Relaxed structures from a DFT study of the aqueous oxidation of the Ga-As bond of Ga(OH)2(H2O)-AsH2 (a cluster model of GaAs) by H2O2; 2 further explicit waters, multistep oxidation

They can include metastable forms and fragments. Learned potentials proposed many of the starting structures.

The reactants' complex (1 As, 1 Ga, 12 H and 7 O atoms, singlet), relaxed in B3LYP-D4 in a continuum of water:
21
pbc="F F F"
O 1.238 1.852 0.491
Ga 1.362 0.224 -0.431
O 0.419 -0.92 0.741
O -0.062 0.55 -1.806
As 3.393 -0.454 -1.564
O -1.12 1.768 1.602
O -0.849 0.659 2.491
O -1.951 -1.975 -0.033
O -2.346 0.676 -0.622
H 1.526 2.61 -0.038
H 1.003 -1.583 1.141
H -2.025 1.108 0.207
H -0.096 -0.115 -2.514
H 2.884 -1.882 -1.741
H 4.083 -0.785 -0.242
H -0.213 1.953 1.191
H -0.404 -0.008 1.887
H -1.054 -1.673 0.269
H -2.377 -2.339 0.758
H -2.407 -0.282 -0.385
H -1.004 0.615 -1.403

The products' complex (1 As, 1 Ga, 12 H and 7 O atoms, singlet), relaxed in B3LYP-D4 in a continuum of water:
21
pbc="F F F"
O 2.508 1.955 -1.043
Ga 1.246 1.01 -0.097
O 2.033 -0.072 1.179
O -0.186 1.952 0.606
As -0.344 0.462 -3.002
O 0.342 -0.158 -1.353
O -1.279 -1.641 -0.048
O -2.491 0.608 0.92
O 0.522 -2.169 1.94
H 2.102 2.463 -1.762
H 2.924 -0.348 0.916
H -1.651 1.143 0.864
H 0.07 2.539 1.333
H -1.762 0.676 -2.475
H -0.668 -0.945 -3.494
H -0.313 -0.795 -0.875
H -0.688 -1.937 0.691
H -2.712 0.579 1.862
H -1.824 -0.914 0.348
H 1.133 -1.427 1.675
H 1.038 -2.98 1.815

An intermediate (1 As, 1 Ga, 12 H and 7 O atoms, singlet), relaxed in B3LYP-D4 in a continuum of water:
21
pbc="F F F"
O -0.734 1.426 -0.439
Ga 1.024 0.838 -0.2
O 1.199 -0.309 -1.823
O -0.767 -1.937 -2.149
As 2.956 2.279 0.028
O 0.616 -0.037 2.377
O 0.818 -0.602 1.048
O -1.921 0.821 1.895
O -1.197 -2.271 0.484
H -0.772 2.361 -0.689
H -0.342 0.232 2.345
H 0.424 -0.961 -1.984
H -1.023 -2.123 -1.204
H 2.324 3.359 -0.848
H 2.405 2.896 1.312
H -0.953 -3.154 0.798
H -2.515 0.072 1.738
H 2.025 -0.815 -1.891
H -1.593 1.084 0.991
H -0.444 -1.675 0.753
H -1.529 -1.485 -2.543

An intermediate (1 As, 1 Ga, 12 H and 7 O atoms, singlet), relaxed in B3LYP-D4 in a continuum of water:
21
pbc="F F F"
O 0.06 -1.708 3.187
Ga -0.21 -0.657 1.698
O -2.01 -0.355 1.391
O 0.56 1.032 1.697
As 0.69 -1.879 -0.33
O 0.034 -1.217 -1.859
O 0.065 2.392 -0.55
O 1.658 1.079 -2.451
O -1.879 0.511 -1.199
H 0.997 -1.925 3.31
H -2.536 -1.162 1.5
H 1.509 1 1.888
H 0.276 1.956 0.324
H 2.165 -1.822 -0.611
H 0.399 -3.348 -0.468
H -0.727 -0.594 -1.641
H -0.053 3.335 -0.364
H 1.198 0.22 -2.365
H 1.168 1.651 -1.821
H -1.299 1.295 -1.057
H -2.065 0.197 -0.278

An intermediate (1 As, 1 Ga, 12 H and 7 O atoms, singlet), relaxed in B3LYP-D4 in a continuum of water:
21
pbc="F F F"
O 0.24 -1.401 2.195
Ga -0.232 0.3 1.639
O -0.943 1.32 2.989
O -1.694 -0.224 0.433
As 1.409 1.386 0.148
O 0.906 -1.442 -2.124
O 1.034 1.144 -1.519
O -0.648 -2.574 -0.182
O -1.578 1.211 -1.726
H 1.125 -1.432 2.586
H -0.931 2.264 2.768
H -1.743 0.364 -0.397
H -1.471 -1.15 0.102
H 1.549 2.871 0.371
H 2.817 0.891 0.371
H 1.814 -1.769 -2.206
H 0.994 -0.469 -1.889
H -0.158 -2.438 0.66
H -0.035 -2.237 -0.885
H -0.567 1.261 -1.707
H -1.889 2.124 -1.628

A reactant or product on its own (6 H and 4 O atoms, singlet), relaxed in B3LYP-D4 in a continuum of water:
10
pbc="F F F"
O -1.627 -0.096 0.632
O -0.035 1.158 -1.247
O 1.877 -0.103 0.183
O 1.052 -1.021 0.927
H -0.763 -0.48 0.895
H -1.903 0.443 1.389
H -0.18 0.766 -2.123
H -0.772 0.817 -0.687
H 1.21 0.368 -0.397
H 1.141 -1.853 0.427
